Relaxed structures: P21/c MoO2(010) on Fm-3m Ca(100)

3 cells of MoO2(010) on 5 of Ca(100), with [101] along [001]; the film is strained by +0.0% and −4.6% in the plane and +3.0% along its normal. The learned potential PET-MAD placed the film on the substrate, for up to three pairs of terminations. DFT then relaxed up to 6 Å on each side of the interface, with the rest of the substrate held and the rest of the film rigid, and the same atoms of each slab alone.

The interface (25 Ca, 30 Mo and 60 O atoms), relaxed in r2SCAN+rVV10:
115
Lattice="3.928 3.928 0 -11.7839 7.8559 0 0 0 38.4" pbc="T T F"
Ca -3.929 3.919 6.568
Ca -0.001 3.919 6.568
Ca -7.857 7.847 6.568
Ca -3.929 7.847 6.568
Ca -7.857 11.775 6.568
Ca -1.967 1.96 9.252
Ca 1.961 1.96 9.252
Ca -5.895 5.888 9.252
Ca -1.967 5.888 9.252
Ca -5.895 9.816 9.252
Ca 0 0 12.012
Ca -3.928 3.928 12.012
Ca 0 3.928 12.012
Ca -7.856 7.856 12.012
Ca -3.928 7.856 12.012
Ca -1.944 1.956 14.771
Ca 1.96 1.978 14.841
Ca -5.883 5.906 14.812
Ca -5.958 9.887 14.796
Ca -1.962 5.894 14.863
Ca -4.178 8.146 17.612
Ca -0.145 0.156 17.66
Ca -3.763 3.728 17.783
Ca -7.656 7.926 18.198
Ca 0.249 3.615 18.477
O -1.993 4.016 19.184
O -7.838 5.93 19.169
O -0.081 5.919 19.202
O -5.649 7.677 19.302
O 0.67 1.398 19.386
O 2.328 3.703 19.355
Mo -9.429 9.902 20.492
Mo -4.178 8.473 20.627
Mo -3.048 3.07 20.653
Mo -1.257 5.183 20.68
Mo -6.469 6.337 20.654
Mo -7.831 11.698 20.693
O -9.908 7.967 21.435
O -4.679 6.646 21.542
O -1.307 3.404 21.574
O 0.487 5.284 21.592
O -7.821 9.956 21.638
O -6.53 4.696 21.767
O 1.316 2.636 22.042
O -3.938 4 22.047
O -5.248 9.246 21.962
O -0.849 0.782 22.122
O -7.32 7.311 22.072
O -2.091 6.051 22.187
Mo -9.139 7.016 23.042
Mo -0.338 2.532 23.149
Mo 1.318 4.331 23.115
Mo -3.902 5.695 23.099
Mo -6.864 9.099 23.126
Mo -5.549 3.858 23.2
O -2.146 2.212 24.036
O -8.675 8.774 24.026
O -3.427 7.446 24.079
O -6.87 10.798 24.136
O -0.352 4.214 24.17
O -5.545 5.56 24.193
O -8.177 6.194 24.542
O 2.294 3.577 24.581
O -2.944 4.888 24.587
O 0.484 1.564 24.672
O -0.818 6.792 24.711
O -6.056 8.11 24.663
Mo -2.927 3.185 25.585
Mo -4.236 8.422 25.585
Mo -9.473 9.732 25.585
Mo -1.295 5.044 25.66
Mo -6.532 6.353 25.66
Mo -7.841 11.59 25.66
O 0.518 5.361 26.584
O -4.719 6.671 26.584
O -9.956 7.98 26.584
O -1.287 3.338 26.678
O -6.524 4.647 26.678
O -7.834 9.885 26.678
O 1.348 2.681 27.094
O -3.889 3.99 27.094
O -5.199 9.228 27.094
O -0.784 0.765 27.217
O -2.093 6.002 27.217
O -7.33 7.312 27.217
Mo -0.334 2.553 28.138
Mo -5.571 3.862 28.138
Mo 1.332 4.38 28.08
Mo -3.905 5.689 28.08
Mo -9.143 6.999 28.08
Mo -6.88 9.1 28.138
O -2.122 2.237 29.117
O -3.432 7.475 29.117
O -8.669 8.784 29.117
O -0.347 4.235 29.189
O -5.584 5.544 29.189
O -6.893 10.781 29.189
O 2.255 3.606 29.664
O -2.983 4.915 29.664
O -8.22 6.225 29.664
O 0.405 1.63 29.807
O -0.905 6.867 29.807
O -6.142 8.176 29.807
Mo -2.985 3.118 30.532
Mo -4.294 8.355 30.532
Mo -9.531 9.664 30.532
Mo -1.238 5.004 30.641
Mo -6.475 6.313 30.641
Mo -7.785 11.551 30.641
O 0.338 5.552 31.588
O -4.899 6.862 31.588
O -10.136 8.171 31.588
O -2.106 3.99 31.982
O -7.344 5.3 31.982
O -8.653 10.537 31.982

The strained slab of P21/c MoO2(010) alone (30 Mo and 60 O atoms), relaxed in r2SCAN+rVV10:
90
Lattice="3.928 3.928 0 -11.7839 7.8559 0 0 0 25.92" pbc="T T F"
O -1.999 4.232 6.611
O -7.236 5.541 6.611
O -8.546 10.778 6.611
O 0.553 1.588 7.11
O -0.756 6.825 7.11
O -5.994 8.134 7.11
Mo -2.999 3.298 7.886
Mo -4.308 8.535 7.886
Mo -9.545 9.845 7.886
Mo -1.268 5.241 8.051
Mo -6.505 6.55 8.051
Mo -11.742 7.859 8.051
O 0.562 5.372 8.767
O -4.676 6.681 8.767
O -9.913 7.991 8.767
O -1.244 3.433 8.915
O -6.481 4.742 8.915
O -7.79 9.979 8.915
O -0.813 0.851 9.497
O 1.388 2.733 9.452
O -3.849 4.042 9.452
O -2.123 6.088 9.497
O -7.36 7.398 9.497
O -5.158 9.28 9.452
Mo 1.324 4.453 10.445
Mo -3.913 5.762 10.445
Mo -9.151 7.071 10.445
Mo -0.335 2.65 10.479
Mo -5.573 3.96 10.479
Mo -6.882 9.197 10.479
O -2.154 2.329 11.356
O -3.463 7.566 11.356
O -8.701 8.875 11.356
O -0.366 4.344 11.482
O -5.603 5.653 11.482
O -6.912 10.89 11.482
O 2.253 3.689 11.938
O -2.985 4.998 11.938
O -8.222 6.308 11.938
O 0.46 1.668 12.016
O -0.849 6.905 12.016
O -6.086 8.214 12.016
Mo -2.948 3.284 12.92
Mo -4.257 8.522 12.92
Mo -9.494 9.831 12.92
Mo -1.316 5.143 12.995
Mo -6.553 6.452 12.995
Mo -7.862 11.69 12.995
O 0.497 5.461 13.919
O -4.74 6.77 13.919
O -9.977 8.08 13.919
O -1.308 3.438 14.013
O -6.546 4.747 14.013
O -7.855 9.984 14.013
O 1.327 2.781 14.429
O -3.911 4.09 14.429
O -5.22 9.327 14.429
O -0.805 0.865 14.552
O -2.114 6.102 14.552
O -7.352 7.411 14.552
Mo 1.311 4.48 15.416
Mo -3.926 5.789 15.416
Mo -9.164 7.098 15.416
Mo -0.355 2.652 15.473
Mo -5.592 3.962 15.473
Mo -6.901 9.199 15.473
O -2.143 2.337 16.452
O -0.368 4.334 16.524
O -5.605 5.644 16.524
O -3.453 7.574 16.452
O -8.69 8.884 16.452
O -6.914 10.881 16.524
O 2.234 3.706 16.999
O -3.004 5.015 16.999
O -8.241 6.324 16.999
O 0.384 1.729 17.142
O -0.926 6.967 17.142
O -6.163 8.276 17.142
Mo -3.006 3.217 17.868
Mo -4.315 8.454 17.868
Mo -9.553 9.764 17.868
Mo -1.259 5.104 17.976
Mo -6.496 6.413 17.976
Mo -7.806 11.65 17.976
O 0.317 5.652 18.923
O -4.92 6.961 18.923
O -10.157 8.271 18.923
O -2.127 4.09 19.317
O -7.365 5.399 19.317
O -8.674 10.637 19.317
